Relaxed structures from a DFT study of Mn on Al's site in AlN (P63mc)

They can include metastable forms and reference structures, such as a clean host or a free molecule. Learned potentials proposed many of the starting structures, and made any amorphous part.

A periodic cell (Al149MnN150, charge +1, net moment 3 μB), relaxed in HSE06:
300
Lattice="15.5237 0 0 -7.7618 13.4439 0 0 0 14.9044" pbc="T T T"
Al -0.001 1.793 -0.001
Al 6.195 1.801 0
Al 9.273 1.834 0.012
Al 12.432 1.817 0.01
Al -1.551 4.488 -0.001
Al 4.652 4.478 -0.001
Al 7.753 4.492 0
Al 10.862 4.492 0
Al -3.104 7.175 -0.001
Al 3.104 7.15 0
Al 6.212 7.158 0
Al 1.571 9.823 0.011
Al 4.666 9.801 0.012
Al -4.654 9.859 -0.001
Al -1.549 9.861 0.001
Al 7.766 9.851 0
Al -6.206 12.546 -0.001
Al -0.017 12.58 0.01
Al 6.231 12.551 0.01
N 3.114 12.556 1.821
N -0.004 1.791 1.895
N 3.101 1.791 1.896
N 6.206 1.794 1.896
N 9.303 1.804 1.9
N 12.42 1.799 1.896
N -1.553 4.484 1.896
N 1.549 4.479 1.896
N 4.654 4.479 1.896
N 7.757 4.484 1.897
N 10.865 4.484 1.897
N -3.103 7.173 1.896
N 0.001 7.172 1.895
N 3.103 7.166 1.897
N 6.208 7.166 1.897
N 9.313 7.171 1.896
N 4.659 9.845 1.899
N -4.655 9.86 1.896
N -1.548 9.862 1.897
N 1.558 9.857 1.895
N 7.761 9.857 1.897
N -6.209 12.547 1.895
N -3.102 12.548 1.895
N 6.212 12.547 1.895
N 0.003 12.554 1.895
Al 1.551 0.896 2.484
Al 4.653 0.897 2.485
Al 7.753 0.905 2.493
Al 10.861 0.937 2.472
Al 13.974 0.899 2.489
Al -0.002 3.585 2.484
Al 3.102 3.583 2.484
Al 6.205 3.587 2.486
Al 9.309 3.6 2.49
Al 12.419 3.598 2.488
Al -1.552 6.277 2.484
Al 1.55 6.27 2.485
Al 4.657 6.269 2.486
Al 7.762 6.275 2.486
Al 10.867 6.279 2.484
Al -3.104 8.964 2.484
Al -0.003 8.959 2.487
Al 3.107 8.95 2.493
Al 6.218 8.952 2.49
Al 9.317 8.962 2.484
Al 1.53 11.638 2.474
Al 4.686 11.627 2.472
Al 7.77 11.647 2.487
Al -4.656 11.651 2.484
Al -1.557 11.651 2.487
N 1.549 0.896 4.381
N 4.656 0.896 4.381
N 7.761 0.897 4.384
N 10.865 0.888 4.361
N 13.968 0.895 4.381
N -0.003 3.584 4.381
N 3.103 3.584 4.381
N 6.209 3.585 4.382
N 9.314 3.586 4.384
N 12.417 3.585 4.382
N -1.552 6.275 4.381
N 1.551 6.273 4.381
N 4.656 6.274 4.382
N 7.762 6.275 4.382
N 10.867 6.275 4.381
N -3.103 8.965 4.381
N 0.003 8.966 4.381
N 3.104 8.962 4.384
N 6.209 8.964 4.384
N 9.315 8.964 4.381
N -4.657 11.653 4.381
N -1.548 11.653 4.381
N 1.563 11.658 4.362
N 4.647 11.655 4.362
N 7.759 11.651 4.381
Al 0 1.793 4.97
Al 3.102 1.792 4.968
Al 6.205 1.794 4.971
Al 9.312 1.794 4.968
Al 12.419 1.793 4.967
Al -1.552 4.483 4.969
Al 1.551 4.48 4.968
Al 4.655 4.48 4.968
Al 7.759 4.483 4.97
Al 10.866 4.485 4.97
Al -3.104 7.172 4.968
Al 0 7.17 4.969
Al 3.104 7.166 4.971
Al 6.209 7.168 4.97
Al 9.314 7.171 4.969
Al -4.656 9.86 4.968
Al -1.552 9.86 4.97
Al 1.554 9.859 4.969
Al 4.656 9.857 4.968
Al 7.764 9.858 4.97
Al -6.209 12.548 4.969
Al -3.105 12.549 4.969
Al 3.106 12.549 4.976
Al 6.209 12.548 4.967
Al 0.001 12.55 4.968
N -0.004 1.791 6.867
N 3.103 1.792 6.865
N 6.209 1.792 6.867
N 9.316 1.791 6.865
N 12.415 1.791 6.864
N -1.554 4.481 6.866
N 1.55 4.481 6.865
N 4.655 4.481 6.865
N 7.761 4.481 6.866
N 10.866 4.482 6.867
N -3.105 7.171 6.865
N 0 7.172 6.866
N 3.103 7.171 6.867
N 6.208 7.17 6.866
N 9.314 7.171 6.865
N -4.657 9.86 6.865
N -1.551 9.86 6.866
N 1.553 9.864 6.866
N 4.656 9.863 6.865
N 7.761 9.859 6.867
N -6.211 12.547 6.866
N -3.104 12.548 6.866
N 0.005 12.547 6.866
N 3.105 12.549 6.869
N 6.205 12.546 6.865
Al 1.551 0.896 7.452
Al 4.655 0.896 7.452
Al 7.761 0.897 7.451
Al 10.866 0.899 7.457
Al 13.969 0.896 7.452
Al -0.002 3.585 7.452
Al 3.103 3.584 7.451
Al 6.207 3.586 7.451
Al 9.313 3.588 7.45
Al 12.418 3.587 7.452
Al -1.553 6.275 7.451
Al 1.551 6.272 7.452
Al 4.656 6.272 7.451
Al 7.762 6.275 7.451
Al 10.867 6.276 7.451
Al -3.105 8.963 7.451
Al -0.001 8.963 7.451
Al 3.104 8.962 7.45
Al 6.21 8.962 7.45
Al 9.315 8.963 7.451
Al -4.657 11.651 7.452
Al -1.553 11.652 7.452
Al 1.552 11.652 7.459
Al 4.658 11.651 7.458
Al 7.762 11.651 7.452
N 4.655 0.896 9.35
N 3.102 3.584 9.349
N 6.208 3.585 9.349
N 9.313 3.586 9.349
N -1.553 6.275 9.35
N 1.551 6.273 9.349
N 4.656 6.273 9.349
N 7.762 6.275 9.348
N 10.867 6.275 9.349
N -3.104 8.964 9.35
N 6.209 8.962 9.349
N 9.314 8.964 9.349
N -4.657 11.652 9.35
N 1.549 0.895 9.351
N 7.761 0.897 9.351
N 10.865 0.897 9.359
N 13.967 0.894 9.354
N -0.003 3.584 9.35
N 12.417 3.585 9.351
N 0.002 8.964 9.351
N 3.104 8.962 9.35
N -1.55 11.653 9.352
N 1.555 11.654 9.363
N 4.656 11.651 9.36
N 7.759 11.652 9.352
Al -0.001 1.793 9.935
Al 3.102 1.792 9.934
Al 6.205 1.795 9.933
Al 9.308 1.799 9.932
Al 12.419 1.797 9.937
Al -1.553 4.483 9.934
Al 1.551 4.48 9.934
Al 4.654 4.48 9.933
Al 7.759 4.483 9.932
Al 10.865 4.485 9.933
Al -3.105 7.172 9.934
Al -0.001 7.169 9.934
Al 3.104 7.165 9.932
Al 6.209 7.167 9.932
Al 9.314 7.171 9.934
Al -4.657 9.859 9.934
Al -1.553 9.859 9.934
Al 1.553 9.854 9.933
Al 4.658 9.852 9.931
Al 7.763 9.857 9.934
Al -6.209 12.547 9.934
Al -3.106 12.548 9.934
Al 6.212 12.547 9.937
Al -0.004 12.551 9.934
Al 3.108 12.552 9.934
N -0.006 1.79 11.836
N 3.101 1.791 11.833
N 6.206 1.793 11.832
N 9.307 1.799 11.834
N 12.414 1.795 11.843
N -1.554 4.483 11.833
N 1.549 4.479 11.833
N 4.653 4.479 11.832
N 7.757 4.483 11.83
N 10.864 4.484 11.833
N -3.104 7.172 11.833
N 0.001 7.172 11.834
N 3.103 7.166 11.831
N 6.207 7.167 11.831
N 9.313 7.171 11.832
N -4.656 9.859 11.833
N -1.549 9.861 11.834
N 1.557 9.861 11.84
N 4.657 9.851 11.834
N 7.761 9.857 11.833
N -6.211 12.546 11.834
N -3.102 12.548 11.834
N 6.206 12.543 11.844
N 0.006 12.55 11.842
N 3.112 12.555 11.855
Al 1.55 0.895 12.418
Al 4.653 0.897 12.417
Al 7.754 0.905 12.416
Al 10.856 0.916 12.399
Al 13.969 0.897 12.419
Al -0.003 3.585 12.417
Al 3.101 3.583 12.417
Al 6.206 3.587 12.416
Al 9.309 3.597 12.417
Al 12.417 3.595 12.417
Al -1.553 6.276 12.416
Al 1.55 6.269 12.417
Al 4.657 6.269 12.416
Al 7.762 6.275 12.416
Al 10.866 6.278 12.417
Al 3.107 8.95 12.416
Al -3.104 8.964 12.418
Al -0.001 8.961 12.416
Al 6.215 8.954 12.416
Al 9.317 8.962 12.417
Al 4.663 11.634 12.395
Al 7.766 11.646 12.417
Al -4.656 11.651 12.417
Al -1.554 11.651 12.416
Al 1.556 11.652 12.379
N 1.546 0.893 14.316
N 4.653 0.896 14.316
N 7.755 0.908 14.316
N 10.827 0.941 14.333
N 13.957 0.89 14.32
N -0.006 3.582 14.316
N 3.1 3.582 14.316
N 6.206 3.588 14.316
N 9.305 3.604 14.316
N 12.415 3.592 14.317
N -1.552 6.279 14.315
N 1.549 6.27 14.316
N 4.658 6.269 14.316
N 7.763 6.277 14.314
N 10.868 6.279 14.316
N 3.109 8.946 14.315
N 6.218 8.949 14.316
N -3.098 8.968 14.317
N 0.01 8.973 14.317
N 9.318 8.964 14.316
N 4.658 11.595 14.333
N 7.759 11.646 14.317
N -4.654 11.651 14.316
N -1.536 11.655 14.317
N 1.583 11.66 14.328
Al 3.099 1.791 14.903
Al 1.548 4.477 14.903
Al 0.001 7.169 14.903
Al 9.315 7.172 14.903
Al -3.105 12.549 14.902
Mn 3.124 12.562 14.855

A periodic cell (Al149MnN150, net moment 4 μB), relaxed in HSE06:
300
Lattice="15.5237 0 0 -7.7618 13.4439 0 0 0 14.9044" pbc="T T T"
Al 0.003 1.795 -0.001
Al 3.104 1.795 0
Al 6.205 1.795 -0.001
Al 9.3 1.815 0.001
Al 12.432 1.815 0.001
Al -1.548 4.488 0.001
Al 1.553 4.481 0
Al 4.655 4.481 0
Al 7.756 4.488 0.001
Al -3.105 7.17 -0.001
Al -0.004 7.163 0.001
Al 3.104 7.166 -0.001
Al 6.212 7.163 0.001
Al 9.313 7.17 -0.001
Al 1.539 9.837 0.001
Al 4.669 9.837 0
Al -4.658 9.859 -0.001
Al -6.202 12.549 0.001
Al -3.114 12.549 0.001
Al -0.026 12.548 0.001
Al 6.235 12.548 0
N 0.002 1.794 1.898
N 3.104 1.794 1.898
N 6.206 1.794 1.898
N 9.306 1.8 1.899
N 12.425 1.8 1.899
N -1.55 4.484 1.9
N 1.553 4.481 1.898
N 4.656 4.481 1.898
N 7.758 4.484 1.9
N 10.866 4.482 1.898
N -3.105 7.17 1.898
N -0.001 7.167 1.9
N 3.104 7.168 1.898
N 6.209 7.167 1.9
N 9.313 7.17 1.898
N 1.549 9.85 1.899
N 4.659 9.85 1.899
N -4.658 9.86 1.898
N -1.554 9.859 1.898
N 7.762 9.859 1.898
N -6.207 12.549 1.9
N -3.109 12.549 1.9
N 3.104 12.548 1.886
N -0.01 12.551 1.899
N 6.218 12.551 1.899
Al 1.553 0.897 2.485
Al 4.655 0.897 2.485
Al 7.757 0.899 2.485
Al 10.866 0.921 2.47
Al 13.974 0.899 2.485
Al 0.001 3.586 2.485
Al 3.104 3.585 2.485
Al 6.207 3.586 2.485
Al 9.311 3.591 2.485
Al 12.421 3.591 2.485
Al -1.553 6.274 2.486
Al 1.552 6.272 2.485
Al 4.656 6.272 2.485
Al 7.762 6.274 2.486
Al 10.866 6.275 2.483
Al -3.106 8.962 2.483
Al -0.005 8.958 2.485
Al 3.104 8.959 2.485
Al 6.213 8.958 2.485
Al 9.314 8.962 2.483
Al 1.531 11.64 2.47
Al 4.677 11.64 2.47
Al -4.658 11.651 2.486
Al -1.559 11.651 2.485
Al 7.767 11.651 2.485
N 1.552 0.897 4.383
N 4.656 0.897 4.383
N 7.761 0.897 4.382
N 10.866 0.893 4.369
N 13.971 0.897 4.382
N 0 3.585 4.383
N 3.104 3.585 4.382
N 6.209 3.585 4.383
N 9.314 3.586 4.383
N 12.418 3.586 4.383
N -1.553 6.274 4.384
N 1.552 6.274 4.383
N 4.656 6.274 4.383
N 7.761 6.274 4.384
N 10.866 6.274 4.381
N -3.106 8.963 4.381
N -0.001 8.963 4.383
N 3.104 8.962 4.382
N 6.209 8.963 4.383
N 9.314 8.963 4.381
N -4.658 11.651 4.384
N -1.553 11.651 4.383
N 1.555 11.654 4.369
N 4.653 11.654 4.369
N 7.761 11.651 4.383
Al 0 1.793 4.968
Al 3.104 1.793 4.968
Al 6.208 1.793 4.968
Al 9.314 1.792 4.965
Al 12.418 1.792 4.965
Al -1.553 4.482 4.969
Al 1.552 4.481 4.968
Al 4.656 4.481 4.968
Al 7.761 4.482 4.969
Al 10.866 4.483 4.968
Al -3.106 7.171 4.968
Al -0.001 7.17 4.969
Al 3.104 7.17 4.968
Al 6.209 7.17 4.969
Al 9.314 7.171 4.968
Al -4.658 9.859 4.968
Al -1.554 9.859 4.968
Al 1.552 9.86 4.965
Al 4.656 9.86 4.965
Al 7.762 9.859 4.968
Al -6.21 12.548 4.969
Al -3.106 12.548 4.969
Al 0 12.548 4.965
Al 3.104 12.548 4.966
Al 6.208 12.548 4.965
N -0.001 1.793 6.865
N 3.104 1.793 6.866
N 6.209 1.793 6.866
N 9.316 1.791 6.864
N 12.416 1.791 6.864
N -1.553 4.481 6.866
N 1.552 4.482 6.866
N 4.656 4.482 6.866
N 7.761 4.481 6.866
N 10.866 4.482 6.865
N -3.106 7.171 6.866
N 0 7.171 6.866
N 3.104 7.171 6.866
N 6.208 7.171 6.866
N 9.314 7.171 6.866
N -4.658 9.859 6.866
N -1.553 9.859 6.865
N 1.552 9.862 6.864
N 4.656 9.862 6.864
N 7.761 9.859 6.865
N -6.211 12.548 6.866
N -3.105 12.548 6.866
N 0.002 12.547 6.864
N 3.104 12.548 6.863
N 6.206 12.547 6.864
Al 1.552 0.897 7.452
Al 4.656 0.897 7.452
Al 7.762 0.896 7.45
Al 10.866 0.894 7.457
Al 13.97 0.896 7.45
Al -0.001 3.585 7.452
Al 3.104 3.585 7.452
Al 6.209 3.585 7.452
Al 9.314 3.585 7.451
Al 12.418 3.585 7.451
Al -1.553 6.274 7.451
Al 1.552 6.274 7.452
Al 4.656 6.274 7.452
Al 7.761 6.274 7.451
Al 10.866 6.274 7.452
Al -3.106 8.963 7.452
Al -0.001 8.963 7.451
Al 3.104 8.964 7.45
Al 6.209 8.963 7.451
Al 9.314 8.963 7.452
Al -4.658 11.651 7.451
Al -1.553 11.651 7.451
Al 1.554 11.653 7.457
Al 4.655 11.653 7.457
Al 7.761 11.651 7.451
N 1.552 0.897 9.349
N 4.656 0.897 9.349
N 7.761 0.897 9.348
N 13.971 0.897 9.348
N 0 3.585 9.349
N 3.104 3.585 9.349
N 6.209 3.585 9.349
N 9.314 3.585 9.348
N 12.418 3.585 9.348
N -1.553 6.274 9.348
N 1.552 6.274 9.349
N 4.656 6.274 9.349
N 7.761 6.274 9.348
N 10.866 6.274 9.35
N -3.105 8.963 9.35
N -0.001 8.963 9.348
N 3.104 8.963 9.348
N 6.209 8.963 9.348
N 9.313 8.963 9.35
N -4.658 11.651 9.348
N -1.553 11.651 9.348
N 7.761 11.652 9.348
N 10.866 0.893 9.358
N 1.555 11.654 9.358
N 4.653 11.654 9.358
Al 0 1.793 9.935
Al 3.104 1.793 9.935
Al 6.208 1.793 9.935
Al 9.311 1.794 9.936
Al 12.42 1.794 9.936
Al -1.553 4.482 9.935
Al 1.552 4.482 9.935
Al 4.656 4.482 9.935
Al 7.761 4.482 9.935
Al 10.866 4.481 9.936
Al -3.105 7.17 9.936
Al -0.001 7.17 9.935
Al 3.104 7.17 9.935
Al 6.209 7.17 9.935
Al 9.313 7.17 9.936
Al -4.658 9.859 9.936
Al -1.553 9.859 9.936
Al 1.552 9.857 9.936
Al 4.656 9.857 9.936
Al 7.761 9.859 9.936
Al -6.21 12.548 9.935
Al -3.106 12.548 9.935
Al -0.003 12.549 9.936
Al 6.211 12.549 9.936
Al 3.104 12.548 9.957
N 0.001 1.794 11.833
N 3.104 1.793 11.833
N 6.207 1.794 11.833
N 9.309 1.797 11.832
N 12.423 1.797 11.831
N -1.551 4.483 11.831
N 1.552 4.481 11.833
N 4.656 4.481 11.833
N 7.759 4.483 11.831
N 10.866 4.482 11.834
N -3.105 7.17 11.834
N -0.001 7.168 11.831
N 3.104 7.169 11.833
N 6.209 7.168 11.831
N 9.313 7.17 11.834
N -4.658 9.859 11.834
N -1.553 9.859 11.834
N 1.551 9.853 11.832
N 4.657 9.853 11.831
N 7.761 9.859 11.834
N -6.208 12.549 11.831
N -3.107 12.549 11.831
N -0.007 12.55 11.832
N 6.215 12.55 11.831
N 3.104 12.548 11.877
Al 1.553 0.897 12.419
Al 4.655 0.897 12.419
Al 7.759 0.898 12.421
Al 10.866 0.919 12.426
Al 13.973 0.898 12.421
Al 0 3.586 12.419
Al 3.104 3.585 12.419
Al 6.208 3.586 12.419
Al 9.311 3.59 12.422
Al 12.421 3.59 12.422
Al -1.553 6.274 12.419
Al 1.551 6.273 12.419
Al 4.657 6.273 12.419
Al 7.761 6.274 12.419
Al 10.866 6.275 12.421
Al -3.106 8.963 12.421
Al -0.003 8.958 12.422
Al 3.104 8.96 12.421
Al 6.211 8.958 12.422
Al 9.314 8.963 12.421
Al 1.533 11.641 12.426
Al 4.675 11.641 12.426
Al -4.658 11.652 12.419
Al -1.558 11.652 12.422
Al 7.766 11.652 12.422
N 1.554 0.898 14.318
N 4.654 0.898 14.318
N 7.756 0.899 14.319
N 13.976 0.899 14.319
N 10.866 1.004 14.314
N 0.002 3.587 14.318
N 3.104 3.585 14.317
N 6.207 3.587 14.318
N 9.303 3.604 14.318
N 12.429 3.604 14.318
N -1.554 6.274 14.317
N 1.551 6.271 14.318
N 4.657 6.271 14.318
N 7.762 6.274 14.317
N 10.866 6.277 14.318
N -0.012 8.944 14.318
N 6.22 8.944 14.318
N -3.108 8.962 14.318
N 3.104 8.957 14.319
N 9.316 8.962 14.318
N 1.458 11.598 14.314
N 4.75 11.598 14.314
N -4.658 11.651 14.317
N -1.575 11.651 14.318
N 7.783 11.651 14.318
Al 10.866 4.484 14.902
Al -1.555 9.858 14.902
Al 7.763 9.858 14.902
Mn 3.104 12.548 14.882

A periodic cell (Al149MnN150, charge -1, net moment 5 μB), relaxed in HSE06:
300
Lattice="15.5237 0 0 -7.7618 13.4439 0 0 0 14.9044" pbc="T T T"
Al -0.003 1.791 0
Al 3.104 1.794 0.001
Al 6.212 1.791 0
Al -1.548 4.487 0.003
Al 1.553 4.481 0.001
Al 4.655 4.481 0.001
Al 7.756 4.487 0.003
Al -3.105 7.17 0
Al -0.003 7.163 0.003
Al 3.104 7.173 0
Al 6.211 7.163 0.003
Al 9.313 7.17 0
Al -4.658 9.86 0
Al -6.203 12.55 0.003
Al -3.112 12.55 0.003
Mn 3.104 12.548 0.01
N 0 1.793 1.9
N 3.104 1.794 1.9
N 6.208 1.793 1.9
N 9.311 1.799 1.903
N 12.421 1.799 1.903
N -1.55 4.484 1.902
N 1.553 4.481 1.9
N 4.655 4.481 1.9
N 7.758 4.484 1.902
N 10.866 4.483 1.899
N -3.105 7.17 1.899
N -0.001 7.166 1.902
N 3.104 7.169 1.9
N 6.209 7.166 1.902
N 9.313 7.17 1.899
N -4.658 9.859 1.899
N -1.554 9.858 1.899
N 1.548 9.854 1.903
N 4.66 9.854 1.903
N 7.763 9.858 1.899
N -6.206 12.55 1.902
N -3.109 12.549 1.902
N -0.007 12.547 1.903
N 6.215 12.547 1.903
N 3.104 12.548 2.086
Al 1.551 0.897 2.484
Al 4.657 0.897 2.484
Al 7.766 0.893 2.482
Al 10.866 0.899 2.503
Al 13.965 0.893 2.482
Al -0.001 3.584 2.484
Al 3.104 3.585 2.485
Al 6.209 3.584 2.484
Al 9.313 3.585 2.483
Al 12.419 3.585 2.483
Al -1.553 6.274 2.486
Al 1.552 6.275 2.484
Al 4.656 6.275 2.484
Al 7.761 6.274 2.486
Al 10.866 6.273 2.482
Al -3.105 8.963 2.482
Al 0 8.962 2.483
Al 3.104 8.969 2.482
Al 6.208 8.962 2.483
Al 9.313 8.963 2.482
Al -4.658 11.652 2.486
Al -1.553 11.652 2.483
Al 1.55 11.65 2.503
Al 4.658 11.65 2.503
Al 7.761 11.652 2.483
N 1.553 0.897 4.383
N 4.655 0.897 4.383
N 7.76 0.897 4.385
N 10.866 0.921 4.409
N 13.972 0.897 4.385
N 0 3.586 4.383
N 3.104 3.585 4.383
N 6.208 3.586 4.383
N 9.311 3.591 4.383
N 12.421 3.591 4.383
N -1.554 6.275 4.384
N 1.552 6.273 4.383
N 4.657 6.273 4.383
N 7.762 6.275 4.384
N 10.866 6.276 4.382
N -3.107 8.962 4.382
N -0.005 8.958 4.383
N 3.104 8.961 4.385
N 6.213 8.958 4.383
N 9.315 8.962 4.382
N 1.53 11.639 4.409
N 4.678 11.639 4.409
N -4.658 11.651 4.384
N -1.559 11.651 4.383
N 7.767 11.651 4.383
Al 3.104 12.548 4.93
Al -0.001 1.793 4.966
Al 3.104 1.793 4.968
Al 6.209 1.793 4.966
Al 9.311 1.798 4.972
Al 12.42 1.798 4.972
Al -1.552 4.483 4.967
Al 1.552 4.481 4.968
Al 4.656 4.481 4.968
Al 7.761 4.483 4.967
Al 10.866 4.482 4.966
Al -3.106 7.171 4.968
Al -0.001 7.169 4.967
Al 3.104 7.171 4.966
Al 6.209 7.169 4.967
Al 9.314 7.171 4.968
Al -4.658 9.858 4.968
Al -1.554 9.859 4.966
Al 1.548 9.855 4.972
Al 4.66 9.855 4.972
Al 7.762 9.859 4.966
Al -6.209 12.548 4.967
Al -3.107 12.548 4.967
Al -0.006 12.547 4.972
Al 6.214 12.547 4.972
N 3.104 12.548 6.848
N 0.003 1.795 6.864
N 3.104 1.793 6.866
N 6.205 1.795 6.864
N 9.309 1.797 6.869
N 12.423 1.797 6.869
N -1.552 4.483 6.866
N 1.552 4.481 6.866
N 4.656 4.481 6.866
N 7.76 4.483 6.865
N 10.866 4.484 6.864
N -3.106 7.171 6.866
N -0.001 7.168 6.866
N 3.104 7.166 6.864
N 6.209 7.168 6.866
N 9.314 7.171 6.866
N -4.658 9.859 6.866
N -1.555 9.858 6.864
N 1.55 9.853 6.869
N 4.658 9.853 6.869
N 7.763 9.858 6.864
N -6.208 12.549 6.866
N -3.107 12.549 6.865
N -0.007 12.55 6.869
N 6.215 12.55 6.869
Al 7.759 0.898 7.45
Al 10.866 0.893 7.44
Al 13.973 0.898 7.45
Al 3.104 8.96 7.45
Al 1.555 11.654 7.44
Al 4.653 11.654 7.44
Al 1.552 0.897 7.452
Al 4.656 0.897 7.452
Al -0.001 3.585 7.452
Al 3.104 3.585 7.453
Al 6.209 3.585 7.452
Al 9.313 3.587 7.452
Al 12.418 3.587 7.452
Al -1.553 6.274 7.453
Al 1.552 6.274 7.452
Al 4.656 6.274 7.452
Al 7.761 6.274 7.453
Al 10.866 6.274 7.453
Al -3.105 8.963 7.453
Al -0.002 8.962 7.452
Al 6.21 8.962 7.452
Al 9.313 8.963 7.453
Al -4.658 11.652 7.453
Al -1.555 11.651 7.452
Al 7.763 11.651 7.452
N 1.552 0.897 9.349
N 4.656 0.897 9.349
N 7.757 0.899 9.341
N 10.866 0.896 9.339
N 13.975 0.899 9.341
N 0 3.586 9.349
N 6.208 3.586 9.349
N 9.314 3.59 9.346
N 12.418 3.59 9.346
N -1.553 6.274 9.35
N 1.552 6.273 9.349
N 4.657 6.273 9.349
N 7.762 6.274 9.35
N -0.004 8.961 9.346
N 3.104 8.958 9.341
N 6.213 8.961 9.346
N -1.557 11.649 9.346
N 7.765 11.649 9.346
N -4.658 11.651 9.35
N 1.552 11.652 9.339
N 4.656 11.652 9.339
N 3.104 3.585 9.351
N 10.866 6.275 9.351
N -3.106 8.963 9.351
N 9.314 8.963 9.351
Al -0.002 1.792 9.938
Al 3.104 1.792 9.938
Al 6.21 1.792 9.938
Al 9.312 1.792 9.927
Al 12.419 1.792 9.927
Al -1.554 4.481 9.937
Al 1.551 4.482 9.938
Al 4.657 4.482 9.938
Al 7.762 4.481 9.937
Al 10.866 4.48 9.939
Al -3.105 7.17 9.939
Al -0.001 7.171 9.937
Al 3.104 7.171 9.938
Al 6.209 7.171 9.937
Al 9.313 7.17 9.939
Al -4.658 9.859 9.939
Al -1.552 9.86 9.939
Al 1.553 9.858 9.927
Al 4.656 9.858 9.927
Al 7.76 9.86 9.939
Al -6.211 12.547 9.937
Al -3.105 12.547 9.937
Al -0.001 12.549 9.927
Al 3.104 12.548 9.938
Al 6.209 12.549 9.927
N 0.002 1.794 11.834
N 3.104 1.793 11.835
N 6.206 1.794 11.834
N 9.303 1.798 11.814
N 12.428 1.798 11.814
N -1.551 4.483 11.833
N 1.552 4.481 11.835
N 4.656 4.481 11.835
N 7.759 4.483 11.833
N 10.866 4.481 11.836
N -3.105 7.17 11.836
N -0.001 7.168 11.833
N 3.104 7.167 11.834
N 6.209 7.168 11.833
N 9.314 7.17 11.836
N 1.552 9.847 11.814
N 4.656 9.848 11.814
N -4.658 9.859 11.836
N -1.552 9.859 11.836
N 7.761 9.859 11.836
N -6.208 12.549 11.833
N -3.108 12.549 11.833
N 3.104 12.548 11.832
N -0.011 12.554 11.814
N 6.219 12.554 11.814
Al 1.551 0.896 12.422
Al 4.657 0.896 12.422
Al 7.765 0.894 12.418
Al 10.866 0.911 12.421
Al 13.967 0.894 12.418
Al -0.001 3.585 12.422
Al 3.104 3.585 12.421
Al 6.21 3.585 12.422
Al 9.312 3.581 12.425
Al 12.42 3.581 12.425
Al -1.552 6.273 12.423
Al 1.552 6.275 12.422
Al 4.656 6.275 12.422
Al 7.76 6.273 12.423
Al 10.866 6.272 12.424
Al -3.104 8.964 12.424
Al 0.004 8.963 12.425
Al 3.104 8.967 12.418
Al 6.204 8.963 12.425
Al 9.312 8.964 12.424
Al 1.539 11.644 12.421
Al 4.669 11.644 12.421
Al -4.658 11.653 12.423
Al -1.55 11.655 12.425
Al 7.758 11.655 12.425
N 1.555 0.899 14.32
N 4.653 0.899 14.32
N 7.757 0.899 14.317
N 13.975 0.899 14.317
N 10.866 1.055 14.265
N 0.003 3.586 14.32
N 3.104 3.585 14.319
N 6.205 3.587 14.32
N 9.298 3.61 14.32
N 12.434 3.61 14.32
N -1.553 6.274 14.32
N 1.553 6.27 14.32
N 4.656 6.27 14.32
N 7.761 6.274 14.32
N 10.866 6.277 14.32
N -0.014 8.937 14.32
N 6.222 8.937 14.32
N -3.108 8.961 14.32
N 3.104 8.958 14.317
N 9.316 8.961 14.32
N 1.414 11.572 14.265
N 4.794 11.572 14.265
N -4.658 11.652 14.32
N -1.582 11.653 14.32
N 7.79 11.653 14.32
Al 9.317 1.806 14.9
Al 12.415 1.806 14.901
Al 10.866 4.479 14.901
Al -1.551 9.86 14.901
Al 1.538 9.855 14.901
Al 4.67 9.855 14.901
Al 7.759 9.861 14.901
Al -0.011 12.538 14.9
Al 6.219 12.538 14.901
